Relaxed structures from a DFT study of these cases:
- pentakis(dimethylamido)tantalum adsorbed on amorphous SiO2 with 4.1 OH per nm²
- the reaction O-H* + Ta(NMe2)5 → O-Ta(NMe2)4* + HNMe2 (Ta(NMe2)5 = pentakis(dimethylamido)tantalum) on amorphous SiO2 with 4.1 OH per nm²

They can include metastable forms and reference structures, such as a clean host or a free molecule. Learned potentials proposed many of the starting structures, and made any amorphous part.

A slab (C8H35N4O60Si29Ta), relaxed in r2SCAN+rVV10 with the first 34 atoms held:
137
Lattice="12.0481 0 0 -0.1842 12.0409 0 0 0 32.5" pbc="T T F"
H 6.495 8.504 6
H 1.397 2.37 6.221
H 5.891 4.253 6.189
H 11.44 11.547 6.236
O 0.269 11.59 6.618
O 0.771 2.226 6.933
O 8.161 3.645 7.092
H 10.634 4.226 7.212
Si 6.606 3.958 7.436
Si 6.571 8.685 7.449
Si 0.771 0.764 7.654
O 7.192 10.182 7.744
H 2.94 4.14 7.884
Si 9.444 3.98 8.027
O 5.941 2.668 8.148
O 7.549 7.546 8.092
O 5.076 8.57 8.086
O 2.237 0.405 8.21
O 6.488 5.182 8.481
O 9.145 0.083 8.704
O 11.695 0.874 8.784
O 9.067 5.368 8.81
O 3.884 10.753 8.875
O 9.703 2.679 8.951
Si 7.654 6.183 8.968
Si 7.948 10.878 9
Si 3.326 0.06 9.346
Si 10.2 1.178 9.301
Si 4.285 9.267 9.312
O 8.806 9.659 9.647
O 2.968 8.441 9.835
O 6.863 11.426 10.101
O 5.329 9.28 10.562
O 2.308 11.819 10.685
Si 3.02 4.294 9.327
O 3.004 5.887 9.471
O 4.468 1.165 9.66
Si 5.364 2.514 9.668
O 4.39 3.751 9.988
O 1.815 3.561 10.13
O 7.315 6.414 10.535
Si 2.84 7.023 10.577
O 6.524 2.602 10.81
O 10.353 1.103 10.898
Si 9.186 9.462 11.218
O 1.393 6.801 11.273
O 11.728 3.299 11.518
O 10.668 9.989 11.517
Si 1.296 3.317 11.646
O 4.126 7.034 11.582
O 9.03 3.196 11.744
O 8.993 7.95 11.707
Si 7.108 11.497 11.705
Si 10.447 2.394 11.881
Si 4.967 8.395 11.912
O 7.987 0.858 12.043
Si 7.614 2.431 12.001
Si 7.658 7.06 11.973
Si 1.993 0.278 12.135
O 8.159 10.348 12.109
O 1.925 1.913 12.218
O 0.32 11.776 12.369
O 6.408 7.982 12.497
O 1.712 4.582 12.6
Si 1.162 6.126 12.741
O 5.862 11.363 12.732
Si 11.415 10.566 12.825
O 3.995 9.268 12.863
O 7.949 6.023 13.163
O 2.736 11.618 13.276
O 10.71 1.858 13.369
O 11.725 6.134 13.362
O 0.213 9.325 13.409
O 7.137 2.751 13.513
O 1.975 7.178 13.7
O 10.354 11.248 13.878
Si 3.358 10.271 13.957
Si 10.319 0.73 14.444
Si 1.152 8.421 14.387
H 7.941 10.295 14.361
Si 5.945 11.3 14.382
H 0.947 2.563 14.706
Si 8.325 6.393 14.726
O 9.739 7.205 14.705
O 8.796 1.016 14.886
Si 7.399 1.888 14.886
Si 11.203 6.497 14.913
O 2.281 9.48 14.889
O 7.111 10.266 14.854
O 4.545 10.732 14.944
O 6.262 0.74 14.989
H 1.735 4.094 15.128
H 7 8.172 15.15
O 7.154 7.259 15.423
C 1.495 3.09 15.483
O 0.171 7.71 15.455
O 8.562 5.034 15.583
O 11.337 0.945 15.68
H 2.431 2.57 15.69
H 9.572 4.971 15.784
O 11.097 5.234 15.846
H 2.173 0.44 16.035
H 7.678 3.744 16.017
O 7.29 2.841 16.162
H 11.953 3.834 16.422
N 0.665 3.171 16.703
H 10.107 10.098 16.686
C 2.494 0.164 17.04
H 11.821 10.383 17.012
H 2.548 11.136 17.033
H 9.72 2.963 17.113
H 3.412 0.717 17.268
H 1.743 4.871 17.369
Ta 11.76 1.18 17.521
C 10.829 10.36 17.471
C 1.414 3.898 17.746
N 1.445 0.44 18.018
H 2.288 3.318 18.047
H 8.417 11.326 18.009
N 10.501 11.642 18.089
C 9.838 3.2 18.176
H 10.112 4.259 18.24
H 10.82 9.553 18.213
H 8.86 3.042 18.64
H 0.775 4.057 18.613
C 9.203 11.581 18.732
N 10.853 2.348 18.781
H 9.138 0.5 19.183
H 1.72 10.814 19.212
C 1.543 11.891 19.314
H 9.191 10.81 19.513
H 2.619 0.303 19.762
H 0.703 12.032 19.994
C 10.963 2.482 20.215
H 11.206 3.515 20.49
H 11.748 1.833 20.605
H 10.019 2.219 20.708

A slab (C10H42N5O60Si29Ta), relaxed in r2SCAN+rVV10 with the first 34 atoms held:
147
Lattice="12.0481 0 0 -0.1842 12.0409 0 0 0 32.5" pbc="T T F"
H 6.495 8.504 6
H 1.397 2.37 6.221
H 5.891 4.253 6.189
H 11.44 11.547 6.236
O 0.269 11.59 6.618
O 0.771 2.226 6.933
O 8.161 3.645 7.092
H 10.634 4.226 7.212
Si 6.606 3.958 7.436
Si 6.571 8.685 7.449
Si 0.771 0.764 7.654
O 7.192 10.182 7.744
H 2.94 4.14 7.884
Si 9.444 3.98 8.027
O 5.941 2.668 8.148
O 7.549 7.546 8.092
O 5.076 8.57 8.086
O 2.237 0.405 8.21
O 6.488 5.182 8.481
O 9.145 0.083 8.704
O 11.695 0.874 8.784
O 9.067 5.368 8.81
O 3.884 10.753 8.875
O 9.703 2.679 8.951
Si 7.654 6.183 8.968
Si 7.948 10.878 9
Si 3.326 0.06 9.346
Si 10.2 1.178 9.301
Si 4.285 9.267 9.312
O 8.806 9.659 9.647
O 2.968 8.441 9.835
O 6.863 11.426 10.101
O 5.329 9.28 10.562
O 2.308 11.819 10.685
Si 3.019 4.295 9.329
O 3.019 5.892 9.45
O 4.471 1.164 9.66
Si 5.366 2.514 9.668
O 4.388 3.749 9.989
O 1.814 3.594 10.157
O 7.324 6.419 10.536
Si 2.854 7.016 10.566
O 6.535 2.62 10.801
O 10.351 1.098 10.904
Si 9.196 9.476 11.217
O 1.41 6.774 11.268
O 11.74 3.278 11.549
O 10.677 10.008 11.515
O 4.138 7.023 11.571
Si 1.309 3.31 11.672
O 9.002 7.963 11.716
Si 7.105 11.493 11.702
O 9.046 3.183 11.768
Si 10.458 2.371 11.912
Si 4.962 8.396 11.91
O 7.959 0.864 12.048
Si 7.612 2.44 12.003
Si 7.658 7.082 11.965
Si 2.01 0.279 12.143
O 8.176 10.364 12.104
O 1.96 1.914 12.218
O 0.329 11.797 12.381
O 6.409 7.995 12.49
O 1.708 4.571 12.646
Si 1.189 6.12 12.742
O 5.854 11.313 12.711
Si 11.415 10.595 12.828
O 3.972 9.243 12.857
O 7.943 6.05 13.169
O 2.763 11.6 13.255
O 10.726 1.848 13.408
O 11.728 6.129 13.352
O 0.214 9.338 13.391
O 7.125 2.783 13.507
O 1.965 7.197 13.693
O 10.35 11.25 13.892
Si 3.372 10.266 13.959
Si 1.17 8.461 14.37
H 8.013 10.401 14.437
Si 5.954 11.275 14.36
Si 10.298 0.731 14.485
H 4.344 5.025 14.706
Si 8.252 6.457 14.726
O 8.747 1 14.837
Si 11.212 6.59 14.843
O 9.72 7.171 14.751
O 7.145 10.272 14.841
O 6.226 0.732 14.913
Si 7.36 1.878 14.862
O 2.286 9.497 14.893
O 4.579 10.675 14.936
H 3.589 1.295 15.077
H 3.323 3.039 15.129
H 7.058 8.348 15.13
H 1.95 1.917 15.291
H 1.959 4.78 15.438
O 7.142 7.413 15.371
O 0.158 7.751 15.425
C 3.005 2.091 15.556
O 8.351 5.101 15.624
C 4.538 5.399 15.727
H 4.417 6.492 15.693
O 11.261 0.978 15.762
O 11.118 5.307 15.845
H 9.254 4.918 15.933
H 11.894 4.758 15.993
H 5.577 5.187 15.975
H 7.485 3.715 16.077
O 7.2 2.784 16.167
C 2.286 5.128 16.44
H 11.213 0.392 16.519
H 2.127 6.216 16.47
N 3.663 4.798 16.704
N 3.192 2.075 16.994
H 3.155 11.993 17.015
H 1.631 4.675 17.19
H 1.72 0.603 17.287
H 5.532 0.796 17.32
C 2.788 0.772 17.497
H 6.18 6.595 17.879
Ta 4.088 3.47 18.198
H 7.715 4.862 18.271
C 5.805 0.841 18.372
H 6.902 0.939 18.43
H 4.501 6.446 18.431
H 2.944 0.701 18.574
C 5.527 6.144 18.64
H 1.234 2.649 18.743
N 5.651 4.693 18.671
H 5.358 11.923 18.846
H 7.191 3.279 18.869
N 5.135 1.942 19.022
C 7.029 4.35 18.962
H 0.619 4.113 19.537
C 1.383 3.323 19.586
N 2.717 3.892 19.563
H 5.82 6.57 19.611
H 7.311 4.669 19.977
C 5.432 1.959 20.441
H 1.208 2.76 20.514
H 6.514 2.003 20.636
H 2.2 5.635 20.636
C 2.917 4.804 20.675
H 3.924 5.217 20.659
H 5.052 1.049 20.928
H 4.974 2.821 20.929
H 2.77 4.288 21.635
